Relaxed point defects in ScCuZnBe3 (P-6m2)

Each is one defect in a periodic cell, named by the atoms that it adds and removes. Nearby atoms may have rearranged, and its site needn't be the most stable one. Unless it was free, the lattice is the bulk crystal's, which may come from another functional.

One Sc vacancy (Be36Cu12Sc11Zn12), relaxed in r2SCAN:
71
Lattice="-9.39 0 0 4.695 -8.132 0 0 0 11.3618" pbc="T T T"
Sc 0 -8.105 0
Zn -2.539 -6.887 0
Zn 2.539 -6.887 0
Cu -4.695 -5.476 0
Cu 0 -5.421 0
Sc -2.324 -4.08 0
Sc 2.324 -4.08 0
Zn -4.695 -2.711 0
Zn 0 -2.489 0
Cu -7.09 -1.328 0
Cu -2.3 -1.328 0
Be -1.148 -6.084 1.86
Be 1.148 -6.084 1.86
Be -5.867 -5.998 1.905
Be -3.523 -5.998 1.905
Be -4.695 -4.071 1.879
Be 0 -4.095 1.86
Be -8.128 -2.082 1.905
Be -1.262 -2.082 1.905
Be -5.873 -2.03 1.879
Be -3.517 -2.03 1.879
Be -6.956 -0.052 1.905
Be -2.434 -0.052 1.905
Sc 0 -8.129 3.812
Zn -2.351 -6.779 3.774
Zn 2.351 -6.779 3.774
Cu -4.695 -5.429 3.774
Cu 0 -5.421 3.786
Sc -2.345 -4.068 3.812
Sc 2.345 -4.068 3.812
Zn -4.695 -2.711 3.797
Zn 0 -2.707 3.774
Cu -7.049 -1.352 3.774
Cu -2.341 -1.352 3.774
Sc 0 0 3.931
Be -5.841 -6.095 5.681
Be -3.549 -6.095 5.681
Be -1.15 -6.085 5.681
Be 1.15 -6.085 5.681
Be -4.695 -4.108 5.681
Be 0 -4.094 5.681
Be -8.199 -2.011 5.681
Be -5.905 -2.012 5.681
Be -3.485 -2.012 5.681
Be -1.191 -2.011 5.681
Be -7.052 -0.026 5.681
Be -2.338 -0.026 5.681
Sc 0 0 7.431
Sc 0 -8.129 7.549
Sc -2.345 -4.068 7.549
Sc 2.345 -4.068 7.549
Zn -2.351 -6.779 7.588
Zn 2.351 -6.779 7.588
Cu -4.695 -5.429 7.588
Cu 0 -5.421 7.575
Zn -4.695 -2.711 7.565
Zn 0 -2.707 7.588
Cu -7.049 -1.352 7.588
Cu -2.341 -1.352 7.588
Be -1.148 -6.084 9.501
Be 1.148 -6.084 9.501
Be -5.867 -5.998 9.457
Be -3.523 -5.998 9.457
Be -4.695 -4.071 9.483
Be 0 -4.095 9.501
Be -8.128 -2.082 9.457
Be -1.262 -2.082 9.457
Be -5.873 -2.03 9.483
Be -3.517 -2.03 9.483
Be -6.956 -0.052 9.457
Be -2.434 -0.052 9.457

One Cu vacancy (Be36Cu11Sc12Zn12), relaxed in r2SCAN:
71
Lattice="-9.39 0 0 4.695 -8.132 0 0 0 11.3618" pbc="T T T"
Sc -4.695 -8.043 0
Zn -2.322 -6.791 0
Zn 2.322 -6.791 0
Cu 0 -5.414 0
Sc -6.965 -4.111 0
Sc -2.425 -4.111 0
Zn -4.695 -2.681 0
Zn 0 -2.711 0
Cu -7.049 -1.359 0
Cu -2.341 -1.359 0
Sc -4.695 0 0
Be -5.844 -6.084 1.89
Be -3.546 -6.084 1.89
Be -1.163 -6.075 1.883
Be 1.163 -6.075 1.883
Be -4.695 -4.095 1.89
Be 0 -4.094 1.884
Be -8.192 -2.019 1.884
Be -5.895 -2.036 1.883
Be -3.495 -2.036 1.883
Be -1.198 -2.019 1.884
Be -7.058 -0.021 1.883
Be -2.332 -0.021 1.883
Sc -4.695 -8.124 3.768
Zn -2.34 -6.781 3.794
Zn 2.34 -6.781 3.794
Cu -4.695 -5.421 3.775
Cu 0 -5.419 3.785
Sc -7.036 -4.07 3.768
Sc -2.354 -4.07 3.768
Zn -4.695 -2.702 3.794
Zn 0 -2.711 3.782
Cu -7.045 -1.357 3.785
Cu -2.345 -1.357 3.785
Sc -4.695 0 3.762
Be -5.841 -6.083 5.681
Be -3.549 -6.083 5.681
Be -1.143 -6.09 5.681
Be 1.143 -6.09 5.681
Be -4.695 -4.098 5.681
Be 0 -4.092 5.681
Be -8.193 -2.02 5.681
Be -5.892 -2.011 5.681
Be -3.498 -2.011 5.681
Be -1.197 -2.02 5.681
Be -7.035 -0.031 5.681
Be -2.355 -0.031 5.681
Sc -4.695 -8.124 7.594
Zn -2.34 -6.781 7.568
Zn 2.34 -6.781 7.568
Cu -4.695 -5.421 7.587
Cu 0 -5.419 7.577
Sc -7.036 -4.07 7.594
Sc -2.354 -4.07 7.594
Zn -4.695 -2.702 7.568
Zn 0 -2.711 7.58
Cu -7.045 -1.357 7.577
Cu -2.345 -1.357 7.577
Sc -4.695 0 7.599
Be -5.844 -6.084 9.472
Be -3.546 -6.084 9.472
Be -1.163 -6.075 9.478
Be 1.163 -6.075 9.478
Be -4.695 -4.095 9.472
Be 0 -4.094 9.478
Be -8.192 -2.019 9.478
Be -5.895 -2.036 9.478
Be -3.495 -2.036 9.478
Be -1.198 -2.019 9.478
Be -7.058 -0.021 9.478
Be -2.332 -0.021 9.478

One Be vacancy (Be35Cu12Sc12Zn12), relaxed in r2SCAN:
71
Lattice="-9.39 0 0 4.695 -8.132 0 0 0 11.3618" pbc="T T T"
Zn -2.365 -6.766 0.041
Zn 2.351 -6.778 0.001
Cu -4.694 -5.422 0.018
Cu -0.012 -5.417 0.005
Sc -7.041 -4.067 0.003
Zn -4.691 -2.713 0.001
Cu -7.053 -1.347 0.005
Be -1.049 -6.184 1.894
Be 1.167 -6.066 1.894
Be -5.894 -6.026 1.894
Be -4.771 -4.08 1.894
Be -0.033 -4.104 1.894
Be -8.2 -1.986 1.894
Be -5.9 -2.044 1.894
Be -3.476 -2.046 1.894
Be -1.198 -2.019 1.894
Be -6.907 -0.065 1.894
Be -2.314 -0.033 1.894
Zn -2.365 -6.766 3.746
Sc -0.008 -8.127 3.79
Zn 2.351 -6.778 3.786
Cu -4.694 -5.422 3.77
Cu -0.012 -5.417 3.783
Sc -7.041 -4.067 3.784
Zn -4.691 -2.713 3.786
Zn 0.003 -2.713 3.791
Cu -2.353 -1.352 3.791
Cu -7.053 -1.347 3.783
Sc -2.346 -4.053 3.866
Sc -0.011 -0.008 3.866
Be -5.841 -6.089 5.689
Be -3.545 -6.085 5.654
Be -1.148 -6.083 5.685
Be 1.144 -6.081 5.674
Be -4.69 -4.095 5.689
Be 0.002 -4.098 5.683
Be -8.187 -2.019 5.683
Be -5.899 -2.016 5.674
Be -3.501 -2.014 5.684
Be -1.203 -2.016 5.688
Be -7.044 -0.03 5.685
Be -2.354 -0.027 5.684
Sc -0.002 -8.131 7.575
Zn -2.352 -6.774 7.575
Zn 2.339 -6.775 7.575
Cu -4.694 -5.422 7.575
Cu 0.004 -5.423 7.575
Sc -2.348 -4.063 7.575
Sc 2.345 -4.065 7.575
Zn -4.701 -2.704 7.575
Zn 0.001 -2.712 7.575
Cu -7.039 -1.358 7.575
Cu -2.355 -1.351 7.575
Sc -0.003 -0.001 7.575
Be -5.841 -6.089 9.46
Be -3.545 -6.085 9.495
Be -1.148 -6.083 9.464
Be 1.144 -6.081 9.475
Be -4.69 -4.095 9.46
Be 0.002 -4.098 9.466
Be -8.187 -2.019 9.466
Be -5.899 -2.016 9.475
Be -3.501 -2.014 9.465
Be -1.203 -2.016 9.461
Be -7.044 -0.03 9.464
Be -2.354 -0.027 9.465
Sc -2.346 -4.053 11.283
Sc -0.011 -0.008 11.283
Sc -0.008 -8.127 11.359
Zn 0.003 -2.713 11.358
Cu -2.353 -1.352 11.358

One Zn vacancy (Be36Cu12Sc12Zn11), relaxed in r2SCAN:
71
Lattice="-9.39 0 0 4.695 -8.132 0 0 0 11.3618" pbc="T T T"
Sc -4.551 -8.049 0
Sc -0.144 -8.049 0
Zn 2.348 -6.813 0
Cu -4.737 -5.397 0
Cu 0.042 -5.397 0
Sc -2.348 -4.233 0
Sc 2.348 -4.066 0
Zn -4.663 -2.692 0
Zn -0.032 -2.692 0
Cu -7.043 -1.403 0
Cu -2.348 -1.355 0
Be -5.818 -6.092 1.88
Be -3.529 -6.095 1.883
Be -1.166 -6.095 1.883
Be 1.123 -6.092 1.88
Be -4.675 -4.113 1.88
Be -0.02 -4.113 1.88
Be -8.185 -1.992 1.88
Be -5.9 -1.992 1.88
Be -3.489 -2.015 1.884
Be -1.206 -2.015 1.884
Be -7.043 -0.009 1.883
Be -2.348 -0.037 1.884
Sc -4.689 -8.128 3.781
Sc -0.006 -8.128 3.781
Zn -2.348 -6.777 3.783
Zn 2.348 -6.78 3.782
Cu -4.704 -5.416 3.792
Cu 0.009 -5.416 3.792
Sc -2.348 -4.073 3.781
Sc 2.348 -4.066 3.764
Zn -4.692 -2.709 3.782
Zn -0.003 -2.709 3.782
Cu -7.043 -1.366 3.792
Cu -2.348 -1.355 3.779
Be -5.848 -6.077 5.681
Be -3.553 -6.08 5.681
Be -1.142 -6.08 5.681
Be 1.153 -6.077 5.681
Be -4.703 -4.095 5.681
Be 0.008 -4.095 5.681
Be -8.187 -2.026 5.681
Be -5.898 -2.026 5.681
Be -3.489 -2.015 5.681
Be -1.206 -2.015 5.681
Be -7.043 -0.037 5.681
Be -2.348 -0.037 5.681
Sc -4.689 -8.128 7.581
Sc -0.006 -8.128 7.581
Zn -2.348 -6.777 7.579
Zn 2.348 -6.78 7.579
Cu -4.704 -5.416 7.57
Cu 0.009 -5.416 7.57
Sc -2.348 -4.073 7.581
Sc 2.348 -4.066 7.597
Zn -4.692 -2.709 7.579
Zn -0.003 -2.709 7.579
Cu -7.043 -1.366 7.57
Cu -2.348 -1.355 7.583
Be -5.818 -6.092 9.481
Be -3.529 -6.095 9.479
Be -1.166 -6.095 9.479
Be 1.123 -6.092 9.481
Be -4.675 -4.113 9.481
Be -0.02 -4.113 9.481
Be -8.185 -1.992 9.481
Be -5.9 -1.992 9.481
Be -3.489 -2.015 9.478
Be -1.206 -2.015 9.478
Be -7.043 -0.009 9.479
Be -2.348 -0.037 9.478
